Relaxed structures from a DFT study of the reaction Ti* + 2 Al(CH3)3(g) → [2 Al in Ti's place, with 2 CH3 adsorbed]* + Ti(CH3)4(g) at a top Ti atom (originally bonded to 5 O) on bare anatase TiO2(101)

They can include metastable forms and reference structures, such as a clean host or a free molecule. Learned potentials proposed many of the starting structures, and made any amorphous part.

A slab (Al2C2H6O128Ti63), relaxed in r2SCAN+rVV10 with the first 48 atoms held:
201
Lattice="12.7285 0 0 -3.7716 12.1569 0 0 0 32.5" pbc="T T F"
O 11.499 0.903 6
O 6.255 2.423 6
O 1.01 3.942 6
O 8.494 5.462 6
O 3.249 6.982 6
O -1.995 8.501 6
O 5.488 10.021 6
O 0.244 11.54 6
O 8.688 0.63 6.66
O 3.443 2.15 6.66
O 10.927 3.67 6.66
O 5.682 5.189 6.66
O 0.438 6.709 6.66
O 7.922 8.229 6.66
O 2.677 9.748 6.66
O -2.568 11.268 6.66
Ti 2.732 0.33 6.878
Ti 10.216 1.849 6.878
Ti 4.971 3.369 6.878
Ti -0.273 4.889 6.878
Ti 7.211 6.408 6.878
Ti 1.966 7.928 6.878
Ti 9.45 9.448 6.878
Ti 4.205 10.967 6.878
Ti 12.449 0.203 7.408
O 1.151 1.494 7.402
Ti 7.205 1.722 7.408
O 8.635 3.014 7.402
Ti 1.96 3.242 7.408
O 3.39 4.533 7.402
Ti 9.444 4.762 7.408
O -1.854 6.053 7.402
Ti 4.199 6.281 7.408
O 5.63 7.573 7.402
Ti -1.045 7.801 7.408
O 0.385 9.092 7.402
Ti 6.439 9.32 7.408
O 7.869 10.612 7.402
Ti 1.194 10.84 7.408
O 2.624 12.132 7.402
O 10.98 1.286 8.378
O 5.735 2.806 8.378
O 0.491 4.326 8.378
O 7.974 5.845 8.378
O 2.73 7.365 8.378
O -2.515 8.884 8.378
O 4.969 10.404 8.378
O -0.276 11.924 8.378
O 2.301 2.99 9.448
O 4.541 6.028 9.442
O -0.699 7.55 9.45
O 6.778 9.07 9.447
O -3.709 12.109 9.447
O 7.554 1.466 9.469
O 9.788 4.507 9.451
O 1.543 10.588 9.46
Ti 11.385 0.991 10.32
Ti 6.157 2.49 10.313
Ti 0.896 4.027 10.32
Ti 8.378 5.541 10.323
Ti 3.133 7.067 10.318
Ti -2.108 8.587 10.322
Ti 5.374 10.113 10.32
Ti 0.138 11.621 10.31
O 4.703 1.221 10.383
O -0.548 2.746 10.38
O 6.939 4.257 10.376
O 1.692 5.786 10.379
O 9.18 7.3 10.38
O 3.932 8.827 10.386
O -1.31 10.343 10.376
O 6.17 11.866 10.389
O 2.374 0.594 10.921
O 9.861 2.113 10.947
O 4.61 3.631 10.919
O -0.634 5.154 10.927
O 6.851 6.669 10.919
O 1.61 8.191 10.942
O 9.092 9.711 10.918
Ti 8.443 0.816 11.049
Ti 3.188 2.34 10.986
Ti 10.669 3.863 10.994
Ti 5.423 5.368 10.976
Ti 0.178 6.9 10.991
Ti 7.667 8.413 10.977
Ti 2.43 9.931 11.02
O 3.852 11.231 10.953
Ti -2.82 11.459 10.983
O 12.24 0.358 11.843
O 1.749 3.4 11.843
O 9.225 4.905 11.848
O 3.994 6.434 11.834
O -1.254 7.962 11.845
O 6.234 9.485 11.844
O 6.989 1.88 11.86
O 0.973 10.994 11.851
O 5.761 5.124 12.941
O 8.004 8.169 12.935
O -2.491 11.208 12.947
O 8.768 0.585 13.011
O 3.516 2.091 12.952
O 11.015 3.624 12.961
O 0.506 6.64 12.956
O 2.752 9.704 12.982
Ti 12.584 0.124 13.796
Ti 7.346 1.602 13.796
Ti 2.09 3.153 13.805
Ti 9.566 4.653 13.817
Ti 4.321 6.174 13.79
Ti -0.917 7.704 13.812
Ti 6.578 9.24 13.791
Ti 1.325 10.748 13.774
O 5.89 0.34 13.852
O 0.666 1.859 13.874
O 8.149 3.351 13.897
O 2.9 4.894 13.861
O 10.392 6.4 13.871
O 5.143 7.939 13.867
O -0.093 9.452 13.881
O 7.382 10.98 13.898
O 11.07 1.237 14.404
O 5.809 2.747 14.415
O 0.58 4.266 14.428
O 8.054 5.775 14.386
O 2.805 7.3 14.365
O -2.43 8.817 14.396
O -0.201 11.866 14.412
Ti 4.379 1.463 14.476
Ti -0.866 2.986 14.487
Ti 6.605 4.484 14.47
Ti 1.373 6.026 14.481
Ti 8.864 7.524 14.451
Ti 3.668 9.022 14.534
O 5.078 10.337 14.469
Ti -1.625 10.58 14.47
Ti 5.905 12.073 14.628
O 2.976 2.524 15.349
O 5.198 5.531 15.33
O 7.461 8.573 15.321
O -3.039 11.622 15.34
O 8.111 0.928 15.411
O 10.436 3.998 15.362
O -0.034 7.065 15.354
O 2.204 10.161 15.383
O 4.775 1.168 16.415
O -0.461 2.7 16.429
O 7.023 4.237 16.419
O 1.786 5.756 16.428
O 9.244 7.221 16.393
O 3.915 8.7 16.395
O -1.252 10.264 16.406
O 6.275 11.963 16.483
Ti 2.477 9.758 17.225
Ti 8.617 0.776 17.279
O 6.269 7.088 17.34
Ti 7.751 8.331 17.326
O 1.895 0.976 17.353
Ti 3.29 2.293 17.37
Ti 10.81 3.777 17.407
O 4.118 4.04 17.394
Ti 5.537 5.323 17.371
O -1.135 5.509 17.38
Ti 0.276 6.773 17.4
O 1.124 8.527 17.442
O 8.574 10.079 17.391
Ti -2.722 11.411 17.351
O 9.386 2.449 17.476
O 3.342 11.551 17.629
Al 4.827 8.16 17.842
Ti 5.494 0.626 17.935
Ti 0.318 2.136 17.924
Ti 7.746 3.649 17.928
Ti 2.573 5.226 17.931
Ti 9.984 6.687 17.913
Ti -0.508 9.737 17.923
O 6.263 9.391 18.044
O 12.345 0.336 18.116
O 7.042 1.843 18.072
O 1.844 3.357 18.14
O 9.311 4.853 18.136
O 4.052 6.449 18.128
O -1.198 7.89 18.131
O 1.023 10.924 18.068
Ti 7.135 11.094 18.248
O 4.233 1.575 18.799
O 11.765 3.09 18.809
O 6.494 4.623 18.793
O 1.223 6.092 18.807
O 8.689 7.621 18.76
O 3.703 9.287 18.774
O -1.776 10.695 18.779
O 5.476 11.946 18.865
Al 4.032 10.971 19.261
H 8.626 10.374 20.311
C 7.642 10.847 20.261
H 7.674 11.827 20.741
H 6.683 0.538 20.81
H 6.91 10.214 20.77
C 3.066 11.61 20.819
H 2.092 11.131 20.946
H 3.637 11.406 21.73
